Relaxed surfaces of Na2TiO3 (C2/c)

Miller indices refer to the conventional cell with roughly a = 5.4 Å, b = 9.3 Å, c = 10.8 Å, beta = 99.7°. A slab's termination, or an adsorbate's site, needn't be the most stable one. Unless it was free, the lattice is the bulk crystal's, which may come from another functional.

A (13-3) slab (40 Na, 60 O and 20 Ti atoms), relaxed in r2SCAN:
120
Lattice="9.1902 0 0 -3.0094 12.8294 0 0 0 24.2005" pbc="T T F"
O 1.255 0.373 7.45
O 4.957 0.427 7.381
Na 3.095 1.75 7.428
O 1.246 6.809 7.389
O 4.938 6.798 7.401
Na 3.089 8.156 7.403
O -1.508 9.301 7.446
Na -0.032 11.365 7.388
O 7.695 2.9 7.459
Na -0.061 4.908 7.464
Na 6.257 4.911 7.472
Na 3.097 5.047 7.467
Na 3.18 11.337 7.523
Na 6.183 11.314 7.539
O 7.691 0.389 7.82
O -1.5 6.782 7.772
Ti 0.015 1.627 7.907
Ti 6.186 1.644 7.89
O 1.322 3.179 7.94
Ti 0.011 8.042 7.872
Ti 6.166 8.039 7.883
O 1.324 9.606 7.919
O 4.85 9.575 7.947
O 4.866 3.201 7.959
O 0.175 1.729 9.74
O 6.011 1.716 9.741
O 0.175 8.135 9.71
O 6.015 8.113 9.726
Ti 4.567 3.246 9.84
Ti 1.554 3.298 9.841
O 3.089 4.546 9.773
Na -1.501 9.675 9.837
Ti 1.558 9.702 9.82
O 3.091 10.905 9.804
Na -1.401 12.775 9.809
Na 4.554 0.027 9.858
O 3.107 1.986 9.902
Na 7.683 3.273 9.874
Na 7.698 6.307 9.921
Na 1.649 6.437 9.881
Na 4.534 6.413 9.867
O 3.101 8.347 9.896
Ti 4.571 9.614 9.864
Na 4.589 12.808 10.025
O 0.247 4.681 10.105
O 5.95 4.686 10.143
O 0.239 11.097 10.053
O 5.962 11.075 10.12
O 1.35 9.637 11.831
O 4.812 9.605 11.846
O 1.365 3.221 11.858
O 4.809 3.217 11.872
Ti 6.164 11.07 12.043
O -1.494 12.34 12.032
Na 6.168 1.417 12.084
Na 0.001 1.458 12.1
Na 3.024 1.498 12.117
Na 3.089 4.681 12.097
Ti 6.12 4.655 12.078
O 7.696 5.939 12.08
Na -0.062 7.883 12.092
Na 3.092 7.872 12.1
Na 6.245 7.862 12.109
O -1.513 9.806 12.121
Ti 0.063 11.09 12.123
Na 3.094 11.063 12.104
O 7.677 3.405 12.169
Ti 0.019 4.675 12.158
O 1.374 12.528 12.328
O 4.818 12.524 12.342
O 1.371 6.139 12.355
O 4.833 6.108 12.369
O 5.944 4.647 14.147
O 0.221 4.669 14.081
O 0.233 11.058 14.057
O 5.936 11.064 14.096
Na 1.594 2.937 14.176
O 6.085 0.929 14.299
Na 4.638 2.888 14.343
Ti 1.612 6.13 14.337
O 3.082 7.398 14.305
Na 1.649 9.331 14.334
Na 4.534 9.307 14.319
Na -1.515 9.438 14.28
Na -1.5 12.472 14.327
Na 7.584 2.97 14.391
O 3.092 4.84 14.396
Ti 4.625 6.043 14.381
Na 7.684 6.069 14.364
O 3.094 11.198 14.427
Ti 4.63 12.446 14.359
Ti 1.616 12.498 14.361
O -0.173 1.186 14.46
O 3.182 1.199 14.459
O 0.168 7.632 14.475
O 6.008 7.61 14.491
O 1.317 12.544 16.242
Ti -0.012 1.288 16.294
Ti 3.006 1.272 16.31
O 4.859 6.139 16.281
O 1.333 6.17 16.254
Ti 0.017 7.705 16.317
Ti 6.172 7.702 16.328
O 4.861 12.565 16.26
O 1.502 2.526 16.381
O -1.507 8.963 16.428
O 1.497 0.015 16.741
Na 0 4.431 16.661
Na 3.003 4.407 16.678
Na 3.086 10.698 16.733
Na -0.074 10.834 16.729
Na 6.244 10.837 16.736
Na 6.097 1.166 16.772
O 4.235 2.488 16.82
O 7.937 2.542 16.751
Na 6.215 4.379 16.813
O -1.499 6.443 16.754
Na 3.094 7.589 16.797
O 1.245 8.947 16.8
O 4.937 8.935 16.811

A (101) slab (40 Na, 60 O and 20 Ti atoms), relaxed in r2SCAN:
120
Lattice="9.1938 0 0 0 12.8765 0 0 0 24.1227" pbc="T T F"
O 6.532 0.607 7.342
O 7.258 7.045 7.342
O 1.046 0.54 7.419
Na 8.393 1.914 7.396
O 3.79 3.08 7.427
Na 5.269 5.146 7.359
O 3.55 6.978 7.419
Na 5.397 8.352 7.396
O 0.806 9.518 7.427
Na 8.522 11.584 7.359
Na 2.294 5.091 7.508
Na 8.488 5.124 7.491
Na 2.303 11.529 7.508
Na 5.303 11.562 7.491
O 3.802 0.567 7.783
O 0.795 7.005 7.783
Ti 2.28 1.805 7.875
Ti 5.299 1.823 7.853
O 0.966 3.341 7.916
O 6.623 3.393 7.912
Ti 2.317 8.243 7.875
Ti 8.492 8.261 7.853
O 3.63 9.779 7.916
O 7.167 9.831 7.912
O 2.127 1.893 9.71
O 5.482 1.896 9.7
O 2.47 8.331 9.71
O 8.308 8.335 9.7
Na 0.699 0.107 9.774
Na 6.942 0.205 9.815
Ti 0.713 3.427 9.838
Na 3.813 3.453 9.825
Ti 6.907 3.459 9.794
O 8.402 4.699 9.773
Na 3.898 6.545 9.774
Na 6.848 6.644 9.815
Na 0.784 9.891 9.825
Ti 3.884 9.865 9.838
Ti 6.884 9.897 9.794
O 5.388 11.137 9.773
O 8.391 2.151 9.866
O 5.399 8.589 9.866
Na 3.881 0.159 9.994
Na 0.716 6.597 9.994
O 2.072 4.846 10.085
O 5.541 4.88 10.06
O 2.524 11.285 10.085
O 8.249 11.319 10.06
O 0.924 3.39 11.817
O 6.665 3.417 11.819
O 3.673 9.828 11.817
O 7.126 9.855 11.819
Na 5.329 1.611 12.036
O 3.802 6.129 11.998
Na 8.461 8.049 12.036
O 0.795 12.568 11.998
Na 2.298 1.643 12.061
Na 8.461 1.676 12.087
O 3.802 3.595 12.125
Ti 2.317 4.862 12.061
Ti 5.378 4.862 12.061
Na 8.403 4.862 12.061
Na 2.298 8.081 12.061
Na 5.329 8.114 12.087
O 0.795 10.033 12.125
Ti 2.28 11.3 12.061
Na 5.388 11.3 12.061
Ti 8.412 11.3 12.061
O 0.924 6.334 12.306
O 6.665 6.308 12.304
O 7.126 12.746 12.304
O 3.673 12.772 12.306
O 2.072 4.878 14.037
O 2.524 11.316 14.037
Na 0.716 3.127 14.129
O 5.541 4.844 14.063
Na 3.881 9.566 14.129
O 8.249 11.282 14.063
O 5.399 1.135 14.257
Na 6.848 3.081 14.307
Na 3.898 3.18 14.348
O 8.402 5.026 14.35
Ti 0.713 6.298 14.285
Na 3.813 6.271 14.297
Ti 6.907 6.265 14.329
O 8.391 7.574 14.257
Na 6.942 9.519 14.307
Na 0.699 9.618 14.348
O 5.388 11.464 14.35
Na 0.784 12.71 14.297
Ti 3.884 12.736 14.285
Ti 6.884 12.704 14.329
O 2.47 1.393 14.413
O 8.308 1.39 14.423
O 2.127 7.832 14.413
O 5.482 7.828 14.423
Ti 2.317 1.482 16.248
O 6.623 6.332 16.211
O 0.966 6.383 16.207
Ti 2.28 7.92 16.248
O 3.63 12.822 16.207
O 7.167 12.77 16.211
Ti 8.492 1.463 16.27
O 0.795 2.719 16.34
Ti 5.299 7.902 16.27
O 3.802 9.157 16.34
Na 2.294 4.634 16.615
Na 8.488 4.6 16.632
Na 5.303 11.039 16.632
Na 2.303 11.072 16.615
O 0.806 0.207 16.696
Na 5.397 1.372 16.727
O 3.55 2.747 16.703
O 3.79 6.645 16.696
Na 8.393 7.811 16.727
O 1.046 9.185 16.703
O 7.258 2.679 16.78
Na 5.269 4.579 16.763
O 6.532 9.118 16.78
Na 8.522 11.017 16.763
